Relaxed structures from a DFT study of N on O's site in amorphous In-Ga oxide (In:Ga = 1:2)

They can include metastable forms and reference structures, such as a clean host or a free molecule. Learned potentials proposed many of the starting structures, and made any amorphous part.

A periodic cell (Ga48In24NO107, charge +1), relaxed in r2SCAN:
180
Lattice="13.1035 0 0 0 13.1035 0 0 0 13.1035" pbc="T T T"
O 3.386 2.761 -0.001
O 5.529 1.149 0.055
Ga 4.597 6.254 0.053
In 9.323 10.233 0.143
O 3.156 12.851 0.092
O 0.626 11.345 0.867
O 6.283 6.4 1.039
O 8.394 8.559 1.02
O 5.628 9.207 0.967
O 10.886 0.747 1.148
Ga 3.348 1.282 1.11
O 8.637 2.809 1.261
O 6.008 3.459 1.274
In 7.828 4.881 1.385
O 11.114 10.025 1.428
In 7.029 1.49 1.451
N 2.663 7.853 1.451
O 9.12 11.764 1.542
Ga 11.7 5.32 1.575
Ga 3.901 9.394 1.622
Ga 0.478 3.121 1.669
O 9.791 5.793 1.673
O 3.463 6.588 1.652
O 11.677 3.406 1.768
Ga 6.776 8.048 1.82
In 10.259 7.91 1.94
Ga 10.251 2.307 2.008
O 1.756 1.875 2.093
O 12.204 7.032 2.232
Ga 0.83 7.783 2.306
In 11.058 12.001 2.329
O 0.524 4.827 2.376
O 6.846 12.854 2.504
O 4.281 1.086 2.648
O 3.285 10.497 2.921
In 1.284 11.177 2.872
Ga 5.548 3.469 3.082
Ga 8.165 11.766 3.092
O 0.317 9.334 3.218
O 7.456 7.631 3.438
O 4.659 8.326 3.409
O 12.702 12.442 3.431
O 7.004 4.735 3.471
Ga 3.465 6.938 3.495
O 3.826 3.399 3.724
Ga 2.836 1.597 3.769
O 6.679 2.203 3.839
O 9.77 2.22 3.784
O 1.677 6.907 3.796
O 2.139 12.791 3.943
O 10.083 8.627 3.968
O 7.494 10.353 4.029
In 5.679 0.319 4.135
O 9.737 12.272 4.125
Ga 0.542 5.412 4.154
Ga 4.325 9.773 4.499
O 4.448 5.893 4.621
In 6.44 6.38 4.729
Ga 8.355 8.777 4.682
In 12.032 8.825 4.732
In 8.27 3.433 4.77
Ga 0.423 0.191 4.87
O 1.377 1.861 4.908
O 5.005 11.498 4.851
O 12.504 4.01 4.993
O 12.5 6.642 5.144
O 9.776 5.069 5.227
Ga 3.654 4.36 5.282
O 4.05 1.007 5.36
In 10.214 0.97 5.359
O 1.862 4.68 5.427
O 7.244 12.805 5.47
O 11.544 10.727 5.635
O 2.856 9.914 5.66
In 3.069 12.096 5.711
O 5.743 9.246 5.841
Ga 6.662 10.984 5.77
Ga 9.854 11.285 5.768
Ga 0.785 3.229 5.914
O 12.177 0.965 5.997
O 7.826 7.446 5.973
Ga 11.421 4.945 6.154
O 7.284 4.838 6.3
O 8.588 10.073 6.305
O 1.002 12.225 6.29
O 8.773 2.138 6.437
Ga 8.804 5.969 6.486
O 4.711 3.686 6.602
O 12.96 8.837 6.64
Ga 0.337 7.107 6.752
Ga 4.603 1.836 6.89
O 9.563 12.689 6.934
Ga 7.744 0.428 7.138
O 2.148 7.43 7.141
O 5.132 6.522 7.221
Ga 2.622 9.252 7.327
In 12.867 10.872 7.277
Ga 5.796 8.316 7.409
O 12.629 5.685 7.543
O 10.757 3.901 7.594
O 6.116 1.247 7.7
O 0.546 2.811 7.669
O 6.76 11.407 7.688
O 3.691 12.073 7.654
Ga 12.729 1.228 7.787
Ga 6.159 4.964 7.772
Ga 3.388 6.32 7.901
O 9.802 6.301 7.943
O 3.258 1.667 8.176
Ga 9.632 2.527 8.187
O 2.569 4.721 8.159
Ga 8.261 10.257 8.231
O 4.215 8.997 8.311
O 1.475 10.192 8.428
O 11.12 1.417 8.605
O 7.133 8.784 8.551
Ga 2.64 0.019 8.782
O 0.735 0.089 8.835
O 8.442 1.153 8.849
O 9.777 9.19 8.89
In 0.558 4.52 8.957
O 7.162 5.999 9.05
In 5.119 11.335 9.041
O 11.681 11.369 8.951
O 5.697 3.845 9.13
Ga 10.542 4.978 9.188
In 3.681 3.336 9.33
In 8.686 7.476 9.267
In 10.249 12.917 9.516
O 8.755 11.454 9.599
In 6.589 1.88 9.707
O 9.187 3.723 9.679
O 3.76 6.604 9.689
Ga 10.985 9.99 9.984
Ga 1.075 9.775 10.144
O 12.01 4.092 10.151
O 0.701 6.297 10.233
Ga 4.163 8.413 10.226
O 3.463 12.207 10.181
O 12.52 8.989 10.436
O 6.234 12.827 10.411
O 10.382 6.401 10.509
O 5.235 9.892 10.573
O 2.167 4.005 10.665
Ga 0.393 13.088 10.698
O 4.655 2.113 10.787
Ga 2.392 5.908 10.769
O 2.398 8.702 10.812
In 6.536 5.79 10.971
Ga 7.826 12.15 11.045
O 1.757 1.115 11.095
O 11.787 0.275 11.177
O 7.923 7.609 11.308
O 0.904 11.307 11.293
O 9.124 0.271 11.507
Ga 8.838 3.431 11.496
In 12.301 7.071 11.522
In 4.485 0.17 11.604
O 7.153 2.762 11.556
O 5.195 7.463 11.709
O 10.747 10.628 11.73
Ga 1.948 2.684 11.964
Ga 12.001 3.768 11.963
O 5.114 4.79 12.081
Ga 9.386 6.727 12.129
In 6.459 9.109 12.074
O 10.442 2.749 12.172
O 7.608 10.795 12.23
O 8.375 5.124 12.289
Ga 10.588 0.868 12.434
O 2.817 6.446 12.406
Ga 5.305 2.962 12.493
Ga 2.231 8.232 12.678
O 11.959 5.385 12.813
O 10.629 7.879 12.79
Ga 2.064 11.465 12.817
O 0.369 3.015 12.861
In 12.419 10.057 12.881
O 0.395 8.281 12.96
O 3.043 9.948 13.082

A periodic cell (Ga48In24NO107, charge +1), relaxed in HSE06:
180
Lattice="13.1035 0 0 0 13.1035 0 0 0 13.1035" pbc="T T T"
O 5.575 1.157 0.04
Ga 4.597 6.264 0.051
In 9.327 10.233 0.145
O 3.164 12.858 0.079
O 0.652 11.336 0.866
O 6.294 6.396 1.033
O 8.417 8.568 1.036
O 5.625 9.195 0.955
O 10.861 0.741 1.139
Ga 3.323 1.274 1.123
O 8.637 2.808 1.274
O 6.024 3.457 1.287
In 7.846 4.879 1.389
N 2.646 7.848 1.45
O 11.121 10.048 1.428
In 7.03 1.499 1.459
Ga 11.708 5.325 1.569
O 3.448 6.617 1.641
Ga 3.896 9.386 1.63
O 9.113 11.742 1.554
Ga 0.477 3.128 1.666
O 9.802 5.795 1.693
O 11.68 3.404 1.756
Ga 6.79 8.046 1.796
In 10.277 7.908 1.933
Ga 10.256 2.309 2.003
O 1.75 1.881 2.1
O 12.222 7.042 2.207
In 11.043 12.01 2.334
O 0.508 4.822 2.388
Ga 0.845 7.777 2.354
O 6.863 12.884 2.528
O 4.266 1.055 2.65
O 3.268 10.501 2.913
In 1.277 11.173 2.873
Ga 5.57 3.473 3.09
Ga 8.164 11.773 3.101
O 0.321 9.331 3.244
O 7.417 7.657 3.436
O 4.625 8.35 3.387
O 12.693 12.434 3.427
O 7.037 4.731 3.473
Ga 3.485 6.93 3.489
O 3.845 3.386 3.711
Ga 2.839 1.581 3.778
O 9.782 2.23 3.783
O 1.704 6.885 3.805
O 6.678 2.209 3.865
O 10.084 8.618 3.954
O 2.127 12.775 3.958
In 5.676 0.319 4.146
O 7.507 10.37 4.053
O 9.733 12.289 4.125
Ga 0.551 5.402 4.163
Ga 4.31 9.78 4.497
O 4.486 5.883 4.591
In 6.472 6.37 4.728
Ga 8.355 8.782 4.668
In 12.014 8.836 4.734
In 8.285 3.439 4.765
Ga 0.419 0.178 4.872
O 1.383 1.845 4.915
O 4.994 11.497 4.857
O 12.524 4.007 5.009
O 12.516 6.644 5.13
O 9.79 5.053 5.247
In 10.236 0.985 5.347
Ga 3.671 4.358 5.256
O 4.051 0.996 5.366
O 1.881 4.661 5.413
O 7.216 12.801 5.501
O 11.51 10.719 5.649
O 2.856 9.92 5.67
In 3.058 12.091 5.723
O 5.73 9.222 5.821
Ga 6.641 10.976 5.789
Ga 9.829 11.303 5.775
Ga 0.806 3.219 5.915
O 7.863 7.437 5.937
O 12.183 0.972 5.996
Ga 11.434 4.926 6.163
O 7.288 4.856 6.309
O 8.582 10.084 6.322
O 0.981 12.204 6.287
O 8.792 2.16 6.425
Ga 8.819 5.97 6.487
O 4.702 3.679 6.578
O 12.938 8.834 6.626
Ga 0.331 7.112 6.737
Ga 4.608 1.844 6.887
O 9.559 12.732 6.905
Ga 7.771 0.517 7.097
O 2.137 7.426 7.137
O 5.123 6.517 7.239
Ga 2.602 9.248 7.326
In 12.848 10.858 7.271
Ga 5.76 8.328 7.405
O 12.63 5.692 7.536
O 10.769 3.905 7.608
O 6.118 1.24 7.693
O 0.543 2.818 7.669
O 6.685 11.304 7.698
O 3.655 12.07 7.667
Ga 12.73 1.236 7.789
Ga 6.167 4.979 7.788
Ga 3.377 6.325 7.91
O 9.786 6.294 7.96
O 3.27 1.673 8.181
Ga 9.652 2.537 8.205
O 2.561 4.729 8.177
Ga 8.224 10.23 8.237
O 4.186 8.976 8.306
O 1.445 10.17 8.424
O 7.126 8.727 8.531
O 11.121 1.404 8.605
Ga 2.636 0.038 8.791
O 0.736 0.105 8.84
O 8.44 1.187 8.835
O 9.729 9.184 8.942
O 11.655 11.355 8.934
In 0.555 4.533 8.951
O 5.681 3.806 9.08
O 7.16 5.96 9.102
In 5.095 11.354 9.052
Ga 10.551 4.986 9.197
In 3.679 3.339 9.327
In 8.668 7.456 9.277
In 10.246 12.908 9.505
O 8.729 11.483 9.552
In 6.584 1.883 9.697
O 9.212 3.73 9.687
O 3.741 6.608 9.695
Ga 10.984 9.975 9.982
Ga 1.059 9.763 10.144
O 12.023 4.099 10.151
Ga 4.149 8.409 10.221
O 3.477 12.246 10.188
O 0.697 6.28 10.251
O 12.51 8.966 10.385
O 6.232 12.832 10.417
O 10.387 6.404 10.515
O 5.229 9.882 10.551
O 2.188 4.005 10.674
Ga 0.393 13.086 10.701
O 4.663 2.124 10.789
Ga 2.389 5.902 10.778
O 2.396 8.713 10.812
In 6.557 5.815 11.024
Ga 7.827 12.146 11.024
O 1.736 1.124 11.103
O 11.787 0.258 11.176
O 7.92 7.605 11.325
O 0.912 11.305 11.29
O 9.137 0.251 11.486
O 7.159 2.782 11.529
Ga 8.845 3.44 11.491
In 12.301 7.08 11.518
In 4.499 0.196 11.611
O 5.2 7.467 11.708
O 10.759 10.597 11.736
Ga 1.955 2.686 11.966
Ga 12.007 3.776 11.962
O 5.133 4.795 12.099
Ga 9.395 6.731 12.126
In 6.437 9.126 12.062
O 10.448 2.748 12.164
O 7.632 10.773 12.194
O 8.393 5.127 12.305
Ga 10.588 0.869 12.419
O 2.827 6.462 12.403
Ga 5.318 2.962 12.491
Ga 2.223 8.241 12.677
O 11.958 5.39 12.808
O 10.634 7.867 12.802
Ga 2.083 11.459 12.81
O 0.382 3.037 12.861
O 0.388 8.311 12.897
In 12.424 10.074 12.901
O 3.397 2.734 13.101
O 3.053 9.943 13.081

A periodic cell (Ga48In24NO107, net moment 1 μB), relaxed in r2SCAN:
180
Lattice="13.1035 0 0 0 13.1035 0 0 0 13.1035" pbc="T T T"
O 3.395 2.74 0.009
O 5.569 1.161 0.075
In 9.343 10.31 0.125
O 3.141 12.866 0.066
Ga 4.72 6.036 0.221
O 6.536 6.499 0.799
O 5.725 9.255 0.942
O 0.697 11.281 0.88
O 8.501 8.62 0.99
O 10.845 0.743 1.131
Ga 3.312 1.275 1.122
O 6.03 3.557 1.141
O 8.623 2.86 1.253
In 7.923 4.928 1.357
O 11.145 10.075 1.401
In 6.935 1.638 1.604
Ga 11.729 5.322 1.592
N 2.551 7.965 1.627
Ga 4.024 9.384 1.622
O 9.094 11.754 1.589
Ga 0.439 3.096 1.678
O 9.852 5.821 1.712
Ga 6.893 8.083 1.745
O 11.651 3.385 1.753
In 10.311 7.946 1.919
Ga 10.213 2.31 1.991
O 4.26 5.523 1.965
O 1.717 1.861 2.1
O 12.224 7.063 2.227
O 0.47 4.798 2.402
In 11.024 12.023 2.352
Ga 0.803 7.813 2.484
O 6.837 12.919 2.551
O 4.194 0.999 2.658
Ga 5.28 3.972 2.81
O 3.221 10.359 2.926
In 1.247 11.159 2.902
Ga 3.47 6.779 3.112
Ga 8.134 11.821 3.136
O 4.697 8.251 3.307
O 6.929 4.897 3.379
O 7.504 7.7 3.388
O 0.274 9.352 3.372
O 12.679 12.468 3.425
O 6.505 2.378 3.692
Ga 2.818 1.628 3.784
O 9.673 2.224 3.753
O 3.762 3.39 3.751
O 1.716 6.793 3.789
O 10.09 8.662 3.962
O 2.115 12.752 3.954
In 5.641 0.419 4.144
O 7.481 10.389 4.064
O 9.722 12.315 4.149
Ga 0.559 5.371 4.202
Ga 4.29 9.655 4.492
In 6.314 6.554 4.635
In 8.101 3.464 4.682
O 4.346 5.995 4.658
Ga 8.367 8.812 4.683
In 11.965 8.838 4.844
O 4.959 11.448 4.791
Ga 0.412 0.174 4.888
O 1.349 1.843 4.92
O 12.494 3.989 5.022
O 9.742 5.038 5.173
O 12.49 6.616 5.21
In 10.212 1.051 5.349
Ga 3.645 4.417 5.279
O 4.009 0.995 5.385
O 1.838 4.652 5.493
O 7.175 12.834 5.47
O 2.847 9.863 5.679
O 11.541 10.774 5.679
Ga 6.58 10.993 5.736
In 3.072 12.057 5.703
O 5.703 9.161 5.794
Ga 9.848 11.335 5.794
O 7.795 7.453 5.919
O 12.164 0.958 6.023
Ga 0.772 3.202 5.958
Ga 11.38 4.957 6.128
O 7.226 4.845 6.245
O 8.626 10.071 6.306
O 1.003 12.197 6.289
O 8.717 2.186 6.4
Ga 8.745 5.95 6.397
O 4.687 3.701 6.598
O 12.87 8.821 6.742
Ga 0.282 7.096 6.843
Ga 4.565 1.865 6.896
O 9.532 12.758 6.919
Ga 7.742 0.533 7.076
O 2.086 7.416 7.248
O 5.08 6.51 7.29
In 12.877 10.886 7.318
Ga 5.755 8.295 7.41
Ga 2.61 9.224 7.354
O 10.779 3.869 7.549
O 6.669 11.289 7.637
O 6.083 1.231 7.68
O 0.543 2.807 7.719
Ga 6.129 4.946 7.737
O 12.577 5.684 7.656
O 3.652 12.071 7.663
Ga 12.709 1.24 7.821
O 9.794 6.274 7.837
Ga 3.351 6.314 7.989
O 3.246 1.682 8.205
Ga 9.62 2.552 8.176
O 2.571 4.69 8.184
Ga 8.219 10.226 8.2
O 4.197 8.967 8.336
O 7.123 8.73 8.522
O 1.484 10.182 8.459
O 11.098 1.425 8.627
Ga 2.631 0.036 8.803
O 0.715 0.056 8.833
O 8.425 1.19 8.821
O 9.749 9.181 8.879
O 11.644 11.37 8.945
In 0.619 4.544 9.023
O 7.17 5.952 9.036
In 5.086 11.337 9.033
O 5.692 3.809 9.089
Ga 10.617 4.993 9.116
In 8.697 7.429 9.189
In 3.689 3.344 9.376
O 8.698 11.467 9.528
In 10.221 12.905 9.489
O 9.237 3.76 9.64
In 6.578 1.884 9.678
O 3.731 6.578 9.779
Ga 10.987 9.953 9.951
O 12.044 4.091 10.152
Ga 1.094 9.72 10.168
O 3.463 12.231 10.203
Ga 4.188 8.399 10.271
O 0.797 6.272 10.371
O 10.438 6.418 10.429
O 12.523 8.954 10.352
O 6.228 12.832 10.382
O 5.243 9.915 10.562
Ga 0.398 13.068 10.705
O 4.668 2.095 10.795
O 2.229 4.033 10.76
O 2.43 8.693 10.882
O 1.734 1.145 11.04
Ga 2.473 5.914 10.996
In 6.549 5.856 10.977
Ga 7.813 12.149 11.004
O 11.799 0.246 11.192
O 7.98 7.633 11.246
O 0.918 11.277 11.314
Ga 8.856 3.457 11.441
O 9.147 0.234 11.456
O 7.18 2.772 11.502
In 12.335 7.07 11.522
In 4.531 0.163 11.633
O 5.234 7.474 11.678
O 10.761 10.609 11.694
Ga 1.951 2.662 11.99
Ga 12.004 3.765 11.964
O 5.101 4.776 11.991
Ga 9.436 6.745 12.048
In 6.499 9.1 12.021
O 10.442 2.742 12.14
O 8.449 5.141 12.239
O 7.619 10.806 12.201
Ga 10.581 0.871 12.411
Ga 5.356 2.951 12.458
O 2.93 6.506 12.664
O 11.978 5.376 12.822
O 10.683 7.858 12.758
Ga 2.264 8.298 12.787
Ga 2.117 11.428 12.82
O 0.361 2.992 12.867
O 0.421 8.325 12.862
In 12.439 10.082 12.855
O 3.184 9.959 13.08

A periodic cell (Ga48In24NO107, net moment 1 μB), relaxed in HSE06:
180
Lattice="13.1035 0 0 0 13.1035 0 0 0 13.1035" pbc="T T T"
O 3.405 2.712 0.009
O 5.614 1.168 0.062
In 9.348 10.302 0.129
O 3.156 12.865 0.065
Ga 4.718 6.022 0.229
O 6.541 6.488 0.794
O 5.723 9.241 0.927
O 0.715 11.278 0.883
O 8.518 8.627 1.014
O 10.823 0.738 1.125
Ga 3.283 1.267 1.136
O 6.038 3.559 1.146
O 8.62 2.858 1.268
In 7.934 4.923 1.355
O 11.15 10.09 1.404
In 6.934 1.645 1.614
Ga 11.726 5.322 1.586
N 2.519 7.96 1.614
Ga 4.024 9.386 1.633
O 9.093 11.733 1.595
Ga 0.435 3.104 1.673
O 11.65 3.381 1.741
O 9.852 5.82 1.725
Ga 6.9 8.077 1.724
In 10.318 7.939 1.917
Ga 10.213 2.31 1.99
O 4.266 5.528 1.969
O 1.709 1.869 2.108
O 12.227 7.067 2.209
O 0.448 4.795 2.411
In 11.014 12.03 2.353
Ga 0.798 7.802 2.512
O 6.848 12.935 2.565
O 4.181 0.984 2.662
Ga 5.291 3.973 2.809
O 3.211 10.375 2.917
In 1.245 11.152 2.906
Ga 3.484 6.782 3.117
Ga 8.133 11.823 3.135
O 4.654 8.279 3.282
O 6.953 4.882 3.378
O 7.452 7.721 3.39
O 0.276 9.346 3.389
O 12.672 12.453 3.424
O 6.514 2.373 3.696
O 3.78 3.383 3.743
Ga 2.822 1.62 3.797
O 9.687 2.231 3.757
O 1.735 6.776 3.783
O 10.086 8.647 3.956
O 2.101 12.739 3.971
In 5.638 0.416 4.146
O 7.492 10.404 4.083
O 9.718 12.324 4.145
Ga 0.567 5.364 4.205
Ga 4.274 9.668 4.487
O 4.384 5.99 4.643
In 6.353 6.517 4.646
In 8.111 3.458 4.68
Ga 8.36 8.812 4.671
In 11.949 8.849 4.84
O 4.947 11.45 4.801
Ga 0.406 0.161 4.89
O 1.356 1.828 4.93
O 12.514 3.987 5.034
O 9.756 5.026 5.194
O 12.508 6.618 5.191
In 10.219 1.056 5.344
Ga 3.662 4.418 5.262
O 4.015 0.989 5.389
O 1.856 4.638 5.477
O 7.151 12.834 5.489
O 2.846 9.872 5.688
O 11.512 10.763 5.689
Ga 6.564 10.991 5.743
In 3.061 12.056 5.715
O 5.692 9.15 5.779
Ga 9.826 11.345 5.792
O 7.825 7.441 5.891
O 12.163 0.962 6.018
Ga 0.793 3.197 5.958
Ga 11.395 4.936 6.135
O 7.231 4.858 6.252
O 8.623 10.076 6.317
O 0.982 12.182 6.294
O 8.727 2.199 6.388
Ga 8.763 5.948 6.404
O 4.683 3.697 6.581
O 12.85 8.815 6.725
Ga 0.28 7.099 6.82
Ga 4.571 1.872 6.895
O 9.524 12.783 6.892
Ga 7.749 0.574 7.058
O 2.078 7.412 7.236
O 5.077 6.508 7.305
In 12.86 10.868 7.311
Ga 5.729 8.308 7.403
Ga 2.594 9.221 7.353
O 10.781 3.874 7.563
O 12.582 5.687 7.637
O 6.623 11.228 7.641
O 6.081 1.222 7.681
O 0.537 2.815 7.715
O 3.627 12.072 7.673
Ga 12.71 1.246 7.817
Ga 6.139 4.963 7.754
O 9.775 6.27 7.863
Ga 3.345 6.321 7.994
O 3.256 1.693 8.208
Ga 9.631 2.554 8.186
O 2.563 4.7 8.202
Ga 8.198 10.21 8.201
O 4.173 8.942 8.329
O 7.121 8.696 8.498
O 1.457 10.16 8.455
O 11.096 1.409 8.62
O 0.72 0.08 8.843
Ga 2.63 0.057 8.809
O 8.42 1.213 8.808
O 9.712 9.179 8.928
O 11.628 11.357 8.935
O 5.682 3.78 9.049
In 0.613 4.558 9.015
In 5.078 11.374 9.041
Ga 10.613 4.997 9.126
O 7.166 5.93 9.08
In 8.679 7.422 9.201
In 3.691 3.35 9.373
O 8.678 11.493 9.489
In 10.224 12.897 9.482
O 9.253 3.759 9.647
In 6.577 1.887 9.671
O 3.711 6.585 9.781
Ga 10.989 9.942 9.956
O 12.053 4.099 10.15
Ga 1.082 9.715 10.173
O 3.483 12.275 10.205
Ga 4.179 8.402 10.259
O 12.518 8.937 10.32
O 0.79 6.255 10.393
O 10.441 6.418 10.437
O 6.23 12.839 10.395
O 5.237 9.92 10.532
Ga 0.402 13.069 10.711
O 4.679 2.109 10.795
O 2.251 4.033 10.766
O 2.432 8.706 10.881
Ga 2.472 5.911 11
In 6.564 5.888 11.02
Ga 7.819 12.147 10.989
O 1.723 1.148 11.064
O 11.804 0.237 11.195
O 7.98 7.634 11.262
O 0.931 11.279 11.314
O 9.165 0.216 11.438
Ga 8.861 3.463 11.438
O 7.19 2.779 11.482
In 12.331 7.078 11.523
In 4.539 0.194 11.643
O 5.241 7.492 11.655
O 10.776 10.582 11.707
Ga 1.96 2.669 11.992
Ga 12.008 3.773 11.961
O 5.125 4.779 12
Ga 9.443 6.745 12.045
In 6.475 9.124 12.004
O 10.447 2.743 12.133
O 8.462 5.142 12.248
O 7.647 10.785 12.169
Ga 10.584 0.873 12.4
Ga 5.379 2.951 12.455
O 2.946 6.516 12.657
O 11.971 5.379 12.819
O 10.683 7.846 12.769
Ga 2.261 8.303 12.78
O 0.419 8.351 12.816
Ga 2.131 11.426 12.822
O 0.374 3.018 12.865
In 12.445 10.095 12.879
O 3.186 9.952 13.089

A periodic cell (Ga48In24NO107, charge -1), relaxed in r2SCAN:
180
Lattice="13.1035 0 0 0 13.1035 0 0 0 13.1035" pbc="T T T"
O 5.489 1.169 0.035
O 3.127 10.04 0.011
O 2.984 12.927 0.027
In 9.308 10.298 0.18
Ga 4.477 6.13 0.352
O 0.686 8.248 0.47
O 8.607 8.411 0.826
O 6.497 6.524 0.855
O 0.543 11.184 0.857
O 6.013 9.532 1.016
O 10.82 0.733 1.147
Ga 3.217 1.316 1.088
O 6.031 3.475 1.146
N 3.679 7.705 1.218
O 8.6 2.826 1.251
In 7.771 4.856 1.318
O 9.72 5.948 1.347
In 6.917 1.576 1.522
Ga 11.678 5.346 1.462
Ga 4.197 9.477 1.473
Ga 0.39 3.127 1.607
O 11.018 9.905 1.564
O 11.572 3.429 1.705
Ga 6.911 8.095 1.737
O 9.082 11.706 1.664
Ga 10.181 2.3 2.014
O 4.274 5.261 2.037
O 1.648 1.886 2.079
O 0.412 4.839 2.279
O 11.979 6.989 2.331
Ga 0.549 7.836 2.294
In 10.083 7.914 2.314
In 11.046 11.955 2.341
O 6.844 12.903 2.549
O 4.136 0.975 2.599
Ga 5.255 3.849 2.841
In 1.329 11.088 2.825
Ga 3.598 6.788 2.933
O 3.309 10.199 2.915
Ga 8.136 11.841 3.226
O 1.757 6.881 3.311
O 7.807 7.744 3.302
O 0.256 9.356 3.315
O 6.934 4.89 3.421
O 12.707 12.381 3.381
O 5.017 8.159 3.516
O 6.463 2.371 3.668
Ga 2.774 1.593 3.765
O 9.638 2.236 3.778
O 3.728 3.28 3.8
O 2.105 12.698 3.909
Ga 0.595 5.505 4.04
In 5.593 0.424 4.094
O 10.134 8.698 4.246
O 7.525 10.41 4.205
O 9.754 12.272 4.187
In 6.258 6.643 4.472
Ga 4.339 9.623 4.481
O 4.278 6.002 4.638
In 8.035 3.45 4.735
O 4.952 11.46 4.741
Ga 8.367 8.843 4.85
Ga 0.378 0.098 4.857
O 1.282 1.797 4.87
O 12.436 4.093 4.886
In 12.093 8.937 4.92
O 9.73 5.157 5.134
O 12.74 6.815 5.064
Ga 3.611 4.418 5.24
O 1.785 4.704 5.325
O 3.975 0.941 5.362
In 10.132 1.008 5.361
O 7.151 12.869 5.431
O 2.87 9.837 5.667
O 11.645 10.86 5.745
In 3.068 12.022 5.665
Ga 0.707 3.249 5.774
Ga 6.516 11.066 5.77
Ga 9.912 11.291 5.843
O 7.631 7.435 5.904
O 5.707 9.315 5.944
O 12.114 0.905 5.954
Ga 11.324 4.904 6.094
O 1.02 12.174 6.282
O 8.662 2.138 6.401
O 7.295 4.762 6.386
Ga 8.696 5.987 6.397
O 8.798 9.969 6.441
O 4.627 3.675 6.555
Ga 4.545 1.861 6.845
Ga 0.337 7.109 6.787
O 12.844 8.824 6.879
O 9.499 12.707 6.94
Ga 7.66 0.374 7.157
O 2.133 7.435 7.177
O 5.142 6.524 7.302
Ga 2.662 9.239 7.367
In 12.925 10.909 7.432
O 0.475 2.833 7.544
O 10.686 3.856 7.505
O 12.536 5.671 7.464
Ga 5.832 8.293 7.456
O 3.649 12.016 7.63
O 6.013 1.177 7.697
Ga 12.683 1.248 7.724
O 6.804 11.436 7.655
O 9.702 6.316 7.847
Ga 6.219 5.029 7.859
Ga 3.385 6.321 7.927
O 3.191 1.677 8.128
Ga 9.537 2.505 8.133
O 2.536 4.719 8.065
Ga 8.327 10.212 8.278
O 4.227 8.951 8.356
O 11.066 1.415 8.538
O 1.52 10.132 8.529
O 7.194 8.76 8.58
Ga 2.609 0.035 8.733
O 0.677 0.061 8.756
O 8.375 1.142 8.831
In 0.552 4.515 8.867
O 5.651 3.794 9.044
In 5.131 11.418 9.023
Ga 10.498 4.954 9.07
O 9.818 9.168 9.113
O 11.691 11.349 9.081
O 7.135 6.007 9.213
In 3.637 3.357 9.274
In 8.741 7.41 9.389
In 10.251 12.932 9.524
O 9.154 3.702 9.601
O 8.74 11.488 9.577
In 6.536 1.912 9.677
O 3.665 6.599 9.726
O 12.013 4.076 10.071
O 0.687 6.334 10.095
O 3.477 12.287 10.13
Ga 11.03 9.998 10.174
Ga 4.154 8.426 10.266
Ga 1.171 9.77 10.277
O 10.35 6.293 10.38
O 6.213 12.873 10.409
O 5.197 9.996 10.547
O 2.098 4.026 10.594
O 12.616 9.031 10.739
Ga 0.39 13.098 10.654
O 4.605 2.158 10.768
Ga 2.327 5.929 10.832
O 1.723 1.199 10.917
O 2.412 8.641 11.009
Ga 7.811 12.208 11.014
O 11.799 0.367 11.149
In 6.532 5.96 11.183
O 0.998 11.386 11.241
In 12.158 6.889 11.251
Ga 8.794 3.518 11.429
O 7.984 7.696 11.418
O 9.148 0.274 11.473
O 7.13 2.789 11.511
In 4.424 0.22 11.608
O 5.175 7.583 11.645
Ga 1.91 2.704 11.895
Ga 11.972 3.724 11.879
O 10.811 10.702 11.885
In 6.454 9.193 12.005
O 10.388 2.773 12.114
O 5.062 4.864 12.117
O 7.652 10.848 12.193
O 8.37 5.177 12.258
Ga 10.582 0.904 12.422
Ga 5.284 3.013 12.449
O 2.628 6.245 12.543
Ga 9.286 6.926 12.618
O 10.872 7.911 12.577
O 12.028 5.346 12.732
O 0.307 2.936 12.804
Ga 1.993 11.435 12.844
Ga 2.454 8.119 12.928
In 12.323 9.674 13.024
O 3.322 2.768 13.061
